Relaxed structures from a DFT study of the etch step (*Ge)2GeF2 + HF(g) → (*Ge)GeF3 + *GeH (HF breaking the Ge-Ge back bond; once the site has reacted with 1 HF) on Si0.5Ge0.5(100)-(2×1), with one H on each dimer atom

They can include metastable forms and reference structures, such as a clean host or a free molecule. Learned potentials proposed many of the starting structures, and made any amorphous part.

A slab (F3Ge28H25Si28), relaxed in r2SCAN+rVV10 with the first 32 atoms held:
84
Lattice="11.0667 0 0 0 11.0667 0 0 0 25" pbc="T T F"
H 3.598 0.842 6.015
H 9.121 0.841 6.005
H 4.704 1.916 6.021
H 10.257 1.954 6.036
H 0.807 3.582 6.037
H 6.372 3.599 6.016
H 1.93 4.685 6.029
H 7.483 4.721 6.046
H 9.133 6.326 6.044
H 3.584 6.371 6
H 4.724 7.489 6.036
H 10.237 7.505 6.044
H 0.831 9.102 6.049
H 6.342 9.119 6.042
H 1.928 10.234 6.016
H 7.467 10.225 6.018
Ge 2.767 0 6.959
Ge 8.3 0 6.959
Si 0 2.767 6.959
Ge 5.533 2.767 6.959
Ge 2.767 5.533 6.959
Si 8.3 5.533 6.959
Si 0 8.3 6.959
Si 5.533 8.3 6.959
Si 1.383 1.383 8.343
Ge 6.917 1.383 8.343
Si 4.15 4.15 8.343
Ge 9.683 4.15 8.343
Si 1.383 6.917 8.343
Si 6.917 6.917 8.343
Ge 4.15 9.683 8.343
Ge 9.683 9.683 8.343
Si 2.743 2.799 9.67
Si 0.032 5.519 9.704
Ge 5.528 5.538 9.725
Ge 2.754 8.279 9.743
Si 8.263 8.29 9.684
Si 5.544 11.066 9.715
Ge 0 0.043 9.761
Ge 8.336 2.736 9.787
Ge 4.139 1.409 11.026
Ge 9.643 6.889 11.023
Si 1.373 4.126 11.088
Si 6.936 4.161 11.056
Si 1.397 9.702 11.06
Ge 6.906 9.666 11.125
Si 9.712 1.39 11.232
Ge 4.16 6.924 11.231
Ge 5.567 2.82 12.426
Si 8.23 5.525 12.405
Ge 11.047 8.327 12.37
Si 2.772 11.062 12.361
Si 0.08 2.754 12.536
Ge 2.705 5.47 12.584
Si 5.556 8.339 12.614
Ge 8.345 11.007 12.613
Si 1.459 1.281 13.829
Ge 9.737 4.277 13.796
Si 4.084 9.777 13.833
Ge 6.791 1.33 13.917
Si 6.96 6.88 13.864
Ge 1.293 6.98 13.911
Si 9.78 9.592 13.938
Ge 4.19 4.103 13.963
Ge 8.347 2.777 15.092
Ge 2.268 8.868 15.102
Si 0.519 10.579 15.079
Si 4.956 0.444 15.156
Ge 3.242 2.188 15.159
Si 5.408 5.735 15.22
Si 10.541 6.069 15.151
Ge 8.794 7.775 15.151
H 4.394 6.764 15.597
F 9.517 1.692 15.923
H 5.316 0.034 16.538
H 8.743 0.398 16.463
F 7.704 3.528 16.526
H 5.99 5.194 16.469
H 10.888 5.622 16.529
H 2.665 8.526 16.546
H 0.236 10.943 16.493
H 2.806 2.529 16.59
H 8.39 8.102 16.588
F 8.147 10.739 16.562

A slab (F3Ge28H25Si28), relaxed in r2SCAN+rVV10 with the first 32 atoms held:
84
Lattice="11.0667 0 0 0 11.0667 0 0 0 25" pbc="T T F"
H 3.598 0.842 6.015
H 9.121 0.841 6.005
H 4.704 1.916 6.021
H 10.257 1.954 6.036
H 0.807 3.582 6.037
H 6.372 3.599 6.016
H 1.93 4.685 6.029
H 7.483 4.721 6.046
H 9.133 6.326 6.044
H 3.584 6.371 6
H 4.724 7.489 6.036
H 10.237 7.505 6.044
H 0.831 9.102 6.049
H 6.342 9.119 6.042
H 1.928 10.234 6.016
H 7.467 10.225 6.018
Ge 2.767 0 6.959
Ge 8.3 0 6.959
Si 0 2.767 6.959
Ge 5.533 2.767 6.959
Ge 2.767 5.533 6.959
Si 8.3 5.533 6.959
Si 0 8.3 6.959
Si 5.533 8.3 6.959
Si 1.383 1.383 8.343
Ge 6.917 1.383 8.343
Si 4.15 4.15 8.343
Ge 9.683 4.15 8.343
Si 1.383 6.917 8.343
Si 6.917 6.917 8.343
Ge 4.15 9.683 8.343
Ge 9.683 9.683 8.343
Si 2.74 2.8 9.671
Si 0.034 5.517 9.705
Ge 5.529 5.538 9.725
Ge 2.752 8.28 9.742
Si 8.266 8.285 9.683
Si 5.544 11.064 9.713
Ge 11.065 0.046 9.762
Ge 8.336 2.738 9.788
Ge 4.135 1.406 11.021
Ge 9.646 6.883 11.024
Si 1.37 4.123 11.096
Si 6.939 4.164 11.057
Si 1.396 9.704 11.058
Ge 6.908 9.662 11.121
Si 9.715 1.399 11.235
Ge 4.156 6.923 11.228
Ge 5.557 2.825 12.414
Si 8.236 5.522 12.412
Ge 11.049 8.326 12.365
Si 2.769 11.064 12.362
Si 0.075 2.762 12.557
Ge 2.701 5.475 12.586
Si 5.55 8.34 12.607
Ge 8.346 11.009 12.602
Si 1.46 1.278 13.838
Ge 9.724 4.281 13.836
Si 4.078 9.77 13.827
Ge 6.777 1.33 13.894
Si 6.959 6.888 13.852
Ge 1.286 6.981 13.911
Si 9.794 9.606 13.925
Ge 4.187 4.104 13.958
Si 4.951 0.441 15.141
Ge 8.407 2.663 15.09
Ge 8.793 7.795 15.134
Ge 2.269 8.862 15.102
Si 0.524 10.579 15.094
Ge 3.243 2.191 15.163
Si 5.507 5.646 15.225
Si 10.542 6.085 15.175
F 9.594 1.495 15.657
H 4.57 6.611 15.868
H 6.252 4.94 16.297
H 5.344 0.028 16.517
H 2.685 8.505 16.537
H 0.256 10.915 16.515
H 2.819 2.529 16.597
H 10.892 5.668 16.557
H 8.371 8.17 16.56
F 7.894 3.221 16.696
H 9.119 3.643 17.762
F 9.885 3.949 18.203

A slab (F3Ge28H25Si28), relaxed in r2SCAN+rVV10 with the first 32 atoms held:
84
Lattice="11.0667 0 0 0 11.0667 0 0 0 25" pbc="T T F"
H 3.598 0.842 6.015
H 9.121 0.841 6.005
H 4.704 1.916 6.021
H 10.257 1.954 6.036
H 0.807 3.582 6.037
H 6.372 3.599 6.016
H 1.93 4.685 6.029
H 7.483 4.721 6.046
H 9.133 6.326 6.044
H 3.584 6.371 6
H 4.724 7.489 6.036
H 10.237 7.505 6.044
H 0.831 9.102 6.049
H 6.342 9.119 6.042
H 1.928 10.234 6.016
H 7.467 10.225 6.018
Ge 2.767 0 6.959
Ge 8.3 0 6.959
Si 0 2.767 6.959
Ge 5.533 2.767 6.959
Ge 2.767 5.533 6.959
Si 8.3 5.533 6.959
Si 0 8.3 6.959
Si 5.533 8.3 6.959
Si 1.383 1.383 8.343
Ge 6.917 1.383 8.343
Si 4.15 4.15 8.343
Ge 9.683 4.15 8.343
Si 1.383 6.917 8.343
Si 6.917 6.917 8.343
Ge 4.15 9.683 8.343
Ge 9.683 9.683 8.343
Si 5.543 0.001 9.713
Si 2.742 2.8 9.671
Si 0.036 5.516 9.704
Ge 5.528 5.537 9.726
Ge 2.752 8.278 9.742
Si 8.266 8.288 9.683
Ge 11.064 0.045 9.762
Ge 8.334 2.738 9.788
Ge 4.138 1.408 11.026
Ge 9.646 6.885 11.021
Si 1.375 4.124 11.095
Si 6.934 4.159 11.06
Si 1.397 9.703 11.057
Ge 6.909 9.668 11.118
Si 9.713 1.398 11.234
Ge 4.156 6.919 11.228
Ge 5.559 2.823 12.431
Si 8.232 5.525 12.404
Ge 11.051 8.323 12.365
Si 2.767 11.065 12.359
Si 0.08 2.758 12.548
Ge 2.709 5.466 12.596
Si 5.548 8.346 12.597
Ge 8.342 11.013 12.606
Si 1.465 1.283 13.836
Ge 9.726 4.281 13.815
Si 6.955 6.895 13.838
Si 4.082 9.775 13.821
Ge 6.776 1.326 13.918
Ge 1.292 6.98 13.914
Si 9.795 9.607 13.922
Ge 4.191 4.097 13.985
Ge 8.421 2.676 15.086
Ge 8.787 7.798 15.125
Ge 2.273 8.867 15.097
Si 0.526 10.581 15.086
Si 4.946 0.43 15.162
Ge 3.242 2.181 15.183
Si 5.492 5.682 15.221
Si 10.533 6.084 15.159
F 9.603 1.525 15.694
H 4.539 6.664 15.814
H 6.247 5.056 16.332
H 10.868 5.655 16.545
H 2.685 8.515 16.534
H 0.257 10.914 16.508
H 5.329 11.035 16.521
H 2.785 2.511 16.606
H 8.368 8.164 16.555
F 7.918 3.302 16.679
H 6.435 2.934 17.183
F 5.536 2.674 17.299

A slab (F3Ge28H25Si28), relaxed in r2SCAN+rVV10 with the first 32 atoms held:
84
Lattice="11.0667 0 0 0 11.0667 0 0 0 25" pbc="T T F"
H 3.598 0.842 6.015
H 9.121 0.841 6.006
H 4.704 1.916 6.021
H 10.257 1.954 6.036
H 0.807 3.582 6.037
H 6.372 3.599 6.017
H 1.93 4.685 6.029
H 7.483 4.721 6.046
H 9.133 6.326 6.044
H 3.584 6.371 6
H 4.724 7.488 6.036
H 10.237 7.505 6.044
H 0.831 9.102 6.049
H 6.342 9.119 6.042
H 1.928 10.234 6.017
H 7.467 10.225 6.018
Ge 2.767 0 6.959
Ge 8.3 0 6.959
Si 0 2.767 6.959
Ge 5.533 2.767 6.959
Ge 2.767 5.533 6.959
Si 8.3 5.533 6.959
Si 0 8.3 6.959
Si 5.533 8.3 6.959
Si 1.383 1.383 8.343
Ge 6.917 1.383 8.343
Si 4.15 4.15 8.343
Ge 9.683 4.15 8.343
Si 1.383 6.917 8.343
Si 6.917 6.917 8.343
Ge 4.15 9.683 8.343
Ge 9.683 9.683 8.343
Si 5.544 0 9.719
Si 2.749 2.798 9.692
Si 0.041 5.513 9.704
Ge 5.524 5.534 9.723
Ge 2.751 8.278 9.742
Si 8.265 8.295 9.669
Ge 11.059 0.045 9.759
Ge 8.332 2.736 9.788
Ge 9.665 6.92 10.989
Ge 4.172 1.417 11.063
Si 1.355 4.107 11.115
Si 6.955 4.184 11.056
Ge 6.897 9.645 11.117
Si 1.399 9.712 11.053
Si 9.707 1.393 11.233
Ge 4.149 6.911 11.225
Si 2.76 0.006 12.364
Si 8.255 5.585 12.357
Ge 11.064 8.328 12.367
Ge 5.608 2.866 12.476
Si 0.035 2.754 12.579
Ge 2.7 5.462 12.598
Si 5.534 8.324 12.607
Ge 8.356 10.973 12.589
Si 1.439 1.274 13.844
Ge 9.659 4.295 13.781
Si 6.963 6.888 13.842
Si 4.029 9.725 13.813
Ge 6.773 1.245 13.903
Ge 1.262 6.948 13.922
Si 9.795 9.586 13.934
Ge 4.188 4.111 13.999
H 8.565 3.557 14.574
Si 4.901 0.381 15.115
Ge 8.78 7.79 15.144
Ge 2.242 8.824 15.11
Si 0.52 10.564 15.104
Ge 3.236 2.171 15.16
Si 5.61 5.571 15.248
Si 10.496 6.05 15.152
F 9.908 1.873 15.737
Ge 8.175 1.676 15.851
H 4.765 6.492 16.061
H 6.453 4.764 16.17
H 10.85 5.625 16.535
H 2.681 8.487 16.542
H 0.237 10.897 16.523
H 5.305 11.057 16.494
H 2.829 2.488 16.605
H 8.358 8.173 16.566
F 8.17 0.144 16.677
F 7.754 2.785 17.104
